Relaxed structures: P4/nmm SnO(001) on P212121 BeO2H2(011)

5 cells of SnO(001) on 2 of BeO2H2(011), with [2-10] along [01-1]; the film is strained by +4.4% and −2.0% in the plane and −0.1% along its normal. The learned potential PET-MAD placed the film on the substrate, for up to three pairs of terminations. DFT then relaxed up to 6 Å on each side of the interface, with the rest of the substrate held and the rest of the film rigid, and the same atoms of each slab alone.

The interface (32 Be, 64 H, 114 O and 50 Sn atoms), relaxed in r2SCAN+rVV10:
260
Lattice="0 8.3211 0 -8.8638 0 0 0 0 53.76" pbc="T T F"
H -5.117 5.88 7.314
H -0.685 5.88 7.314
H -7.865 7.429 7.445
H -3.433 7.429 7.445
O -5.937 5.411 7.489
O -1.505 5.411 7.489
H -5.558 4.267 8.001
H -1.126 4.267 8.001
O -7.933 7.043 8.316
O -3.501 7.043 8.316
H -6.098 0.782 8.593
H -1.666 0.782 8.593
O -5.142 0.74 8.688
O -0.71 0.74 8.688
O -5.334 3.417 8.693
O -0.902 3.417 8.693
Be -6.751 5.992 8.737
Be -2.319 5.992 8.737
Be -4.534 2.154 8.851
Be -0.102 2.154 8.851
H -8.318 4.508 9.22
H -3.886 4.508 9.22
Be -4.539 7.706 9.378
Be -0.107 7.706 9.378
O -7.568 2.133 9.515
O -3.137 2.133 9.515
O -7.435 4.758 9.551
O -3.003 4.758 9.551
Be -6.548 3.397 9.752
Be -2.116 3.397 9.752
O -5.771 6.764 9.807
O -1.339 6.764 9.807
H -7.548 1.375 10.13
H -3.116 1.375 10.13
H -7.217 7.646 10.612
H -2.785 7.646 10.612
H -5.577 6.354 10.667
H -1.145 6.354 10.667
O -8.095 8.053 10.732
O -3.664 8.053 10.732
O -5.941 3.205 11.255
O -1.509 3.205 11.255
H -7.847 4.873 11.283
H -3.415 4.873 11.283
H -5.051 3.582 11.387
H -0.619 3.582 11.387
H -5.456 1.525 11.816
H -1.024 1.525 11.816
O -8.043 4.476 12.153
O -3.611 4.476 12.153
Be -8.706 7.928 12.241
Be -4.274 7.928 12.241
O -5.253 0.88 12.524
O -0.821 0.88 12.524
O -5.171 6.566 12.488
O -0.74 6.566 12.488
Be -6.806 3.521 12.617
Be -2.374 3.521 12.617
H -6.064 6.855 12.774
H -1.632 6.855 12.774
H -8.28 1.908 13.051
H -3.848 1.908 13.051
Be -4.59 5.242 13.208
Be -0.158 5.242 13.208
O -7.387 2.197 13.337
O -2.955 2.197 13.337
O -7.468 7.883 13.301
O -3.037 7.883 13.301
Be -6.489 0.835 13.584
Be -2.058 0.835 13.584
O -5.827 4.287 13.672
O -1.395 4.287 13.672
H -7.672 7.238 14.009
H -3.24 7.238 14.009
H -7.232 5.181 14.404
H -2.8 5.181 14.404
H -5.624 3.895 14.546
H -1.192 3.895 14.546
O -8.124 5.558 14.556
O -3.692 5.558 14.556
O -5.908 0.701 15.086
O -1.476 0.701 15.086
H -7.84 2.364 15.096
H -3.408 2.364 15.096
H -5.016 1.079 15.237
H -0.584 1.079 15.237
H -5.456 7.343 15.632
H -1.024 7.343 15.632
O -8.043 1.972 15.97
O -3.611 1.972 15.97
Be -8.706 5.424 16.058
Be -4.274 5.424 16.058
O -5.171 4.063 16.304
O -0.74 4.063 16.304
O -5.253 6.697 16.34
O -0.821 6.697 16.34
Be -6.806 1.018 16.433
Be -2.374 1.018 16.433
H -6.064 4.351 16.59
H -1.632 4.351 16.59
H -8.28 7.725 16.868
H -3.848 7.725 16.868
Be -4.59 2.738 17.025
Be -0.158 2.738 17.025
O -7.468 5.379 17.118
O -3.037 5.379 17.118
O -7.387 8.014 17.154
O -2.955 8.014 17.154
Be -6.489 6.652 17.4
Be -2.058 6.652 17.4
O -5.827 1.784 17.488
O -1.395 1.784 17.488
H -7.674 4.752 17.835
H -3.245 4.75 17.833
H -1.202 1.374 18.35
H -7.275 2.674 18.285
H -2.845 2.674 18.288
H -5.628 1.375 18.351
O -8.173 3.038 18.41
O -3.743 3.039 18.405
O -1.406 6.544 18.887
O -5.842 6.555 18.894
H -7.721 0.009 19.014
H -0.524 6.942 18.973
H -4.957 6.951 18.979
H -3.296 8.309 18.994
H -5.356 4.884 19.505
H -0.911 4.886 19.515
Be -8.853 2.859 19.889
Be -4.418 2.866 19.886
O -3.421 7.934 19.881
O -7.837 7.968 19.907
O -5.484 4.081 20.044
O -5.229 1.47 20.129
O -0.811 1.472 20.128
O -1.039 4.084 20.057
Be -6.677 6.913 20.263
Be -2.243 6.902 20.256
H -6.125 1.66 20.45
H -1.707 1.667 20.444
Be -6.841 4.159 20.757
Be -2.398 4.167 20.768
Be -4.475 0.262 20.945
O -7.41 5.58 20.854
O -2.977 5.583 20.868
Be -0.059 0.266 20.957
O -7.65 2.901 20.984
O -3.221 2.919 20.977
H -8.322 5.72 21.139
H -3.896 5.704 21.14
O -5.538 7.393 21.313
O -1.102 7.382 21.293
H -7.819 2.181 21.69
H -3.358 2.176 21.669
O -3.749 0.85 22.249
H -5.744 7.27 22.245
H -1.32 7.333 22.232
O -8.281 0.859 22.302
H -2.945 0.38 22.484
H -7.501 0.386 22.608
Sn -5.582 1.281 24.712
Sn -0.265 2.957 24.719
Sn -3.777 4.643 24.775
Sn -7.334 6.312 24.804
Sn -1.998 7.901 24.79
O -3.812 0.434 25.799
O -1.178 1.274 25.883
O -7.407 2.139 25.868
O -4.692 2.951 25.881
O -2.031 3.792 25.894
O -8.201 4.654 25.937
O -5.534 5.474 25.878
O -0.245 7.117 25.897
O -2.884 6.287 25.985
O -6.477 7.955 25.99
Sn -8.244 0.486 27.042
Sn -2.929 2.107 26.995
Sn -6.462 3.784 27.017
Sn -4.68 7.14 27.048
Sn -1.123 5.437 27.067
Sn -5.57 1.292 29.509
Sn -0.252 2.956 29.509
Sn -3.797 4.62 29.509
Sn -7.343 6.284 29.509
Sn -2.024 7.948 29.509
O -3.795 0.462 30.617
O -7.34 2.126 30.617
O -2.022 3.79 30.617
O -5.567 5.454 30.617
O -0.249 7.119 30.617
O -1.139 1.291 30.68
O -4.685 2.955 30.68
O -8.23 4.62 30.68
O -2.912 6.284 30.68
O -6.458 7.948 30.68
Sn -8.229 0.462 31.786
Sn -2.91 2.126 31.786
Sn -6.456 3.79 31.786
Sn -1.138 5.454 31.786
Sn -4.683 7.119 31.786
Sn -5.57 1.292 34.278
Sn -0.252 2.956 34.278
Sn -3.797 4.62 34.278
Sn -7.343 6.284 34.278
Sn -2.024 7.948 34.278
O -3.795 0.462 35.385
O -1.139 1.291 35.448
O -7.34 2.126 35.385
O -4.685 2.955 35.448
O -2.022 3.79 35.385
O -8.23 4.62 35.448
O -5.567 5.454 35.385
O -2.912 6.284 35.448
O -0.249 7.119 35.385
O -6.458 7.948 35.448
Sn -8.229 0.462 36.554
Sn -2.91 2.126 36.554
Sn -6.456 3.79 36.554
Sn -1.138 5.454 36.554
Sn -4.683 7.119 36.554
Sn -5.57 1.292 39.045
Sn -0.252 2.956 39.045
Sn -3.797 4.62 39.045
Sn -7.343 6.284 39.045
Sn -2.024 7.948 39.045
O -3.795 0.462 40.153
O -1.139 1.291 40.216
O -7.34 2.126 40.153
O -4.685 2.955 40.216
O -2.022 3.79 40.153
O -8.23 4.62 40.216
O -5.567 5.454 40.153
O -2.912 6.284 40.216
O -0.249 7.119 40.153
O -6.458 7.948 40.216
Sn -8.229 0.462 41.322
Sn -2.91 2.126 41.322
Sn -6.456 3.79 41.322
Sn -1.138 5.454 41.322
Sn -4.683 7.119 41.322
Sn -5.574 1.298 43.956
Sn -0.256 2.962 43.956
Sn -3.801 4.626 43.956
Sn -7.347 6.29 43.956
Sn -2.029 7.955 43.956
O -3.799 0.467 45.062
O -1.143 1.299 45.133
O -7.344 2.131 45.062
O -4.688 2.963 45.133
O -2.026 3.795 45.062
O -8.234 4.627 45.133
O -5.571 5.459 45.062
O -2.915 6.291 45.133
O -0.253 7.124 45.062
O -6.461 7.956 45.133
Sn -8.235 0.467 46.241
Sn -2.916 2.131 46.241
Sn -6.462 3.796 46.241
Sn -1.144 5.46 46.241
Sn -4.689 7.124 46.241

The strained slab of P4/nmm SnO(001) alone (50 O and 50 Sn atoms), relaxed in r2SCAN+rVV10:
100
Lattice="0 8.3211 0 -8.8638 0 0 0 0 35.84" pbc="T T F"
Sn -5.543 1.272 7.167
Sn -0.225 2.936 7.166
Sn -3.77 4.6 7.167
Sn -7.315 6.264 7.166
Sn -1.997 7.928 7.166
O -3.77 0.439 8.275
O -1.111 1.271 8.344
O -7.316 2.103 8.275
O -4.656 2.936 8.343
O -1.998 3.768 8.276
O -8.202 4.6 8.343
O -5.543 5.432 8.275
O -2.884 6.264 8.344
O -0.225 7.096 8.275
O -6.429 7.929 8.344
Sn -8.202 0.439 9.448
Sn -2.884 2.104 9.448
Sn -6.429 3.768 9.449
Sn -1.111 5.432 9.448
Sn -4.656 7.096 9.448
Sn -5.544 1.266 12.005
Sn -0.226 2.931 12.005
Sn -3.771 4.595 12.005
Sn -7.316 6.259 12.005
Sn -1.998 7.923 12.005
O -3.769 0.437 13.112
O -7.314 2.101 13.112
O -1.996 3.765 13.112
O -5.541 5.429 13.112
O -0.223 7.093 13.112
O -1.113 1.266 13.175
O -4.659 2.93 13.175
O -8.204 4.594 13.175
O -2.886 6.259 13.175
O -6.432 7.923 13.175
Sn -8.203 0.437 14.281
Sn -2.884 2.101 14.281
Sn -6.43 3.765 14.281
Sn -1.112 5.429 14.281
Sn -4.657 7.093 14.281
Sn -5.544 1.266 16.773
Sn -0.226 2.931 16.773
Sn -3.771 4.595 16.773
Sn -7.316 6.259 16.773
Sn -1.998 7.923 16.773
O -3.769 0.437 17.88
O -1.113 1.266 17.943
O -7.314 2.101 17.88
O -4.659 2.93 17.943
O -1.996 3.765 17.88
O -8.204 4.594 17.943
O -5.541 5.429 17.88
O -2.886 6.259 17.943
O -0.223 7.093 17.88
O -6.432 7.923 17.943
Sn -8.203 0.437 19.049
Sn -2.884 2.101 19.049
Sn -6.43 3.765 19.049
Sn -1.112 5.429 19.049
Sn -4.657 7.093 19.049
Sn -5.544 1.266 21.541
Sn -0.226 2.931 21.541
Sn -3.771 4.595 21.541
Sn -7.316 6.259 21.541
Sn -1.998 7.923 21.541
O -3.769 0.437 22.648
O -7.314 2.101 22.648
O -1.996 3.765 22.648
O -5.541 5.429 22.648
O -0.223 7.093 22.648
O -1.113 1.266 22.711
O -4.659 2.93 22.711
O -8.204 4.594 22.711
O -2.886 6.259 22.711
O -6.432 7.923 22.711
Sn -8.203 0.437 23.817
Sn -2.884 2.101 23.817
Sn -6.43 3.765 23.817
Sn -1.112 5.429 23.817
Sn -4.657 7.093 23.817
Sn -5.548 1.273 26.451
Sn -0.23 2.937 26.451
Sn -3.775 4.601 26.451
Sn -7.321 6.265 26.451
Sn -2.002 7.929 26.451
O -3.772 0.442 27.557
O -1.117 1.274 27.628
O -7.318 2.106 27.557
O -4.662 2.938 27.628
O -2 3.77 27.557
O -8.207 4.602 27.628
O -5.545 5.434 27.557
O -2.889 6.266 27.628
O -0.227 7.098 27.557
O -6.435 7.93 27.628
Sn -8.209 0.442 28.736
Sn -2.89 2.106 28.736
Sn -6.436 3.77 28.736
Sn -1.117 5.435 28.736
Sn -4.663 7.099 28.736
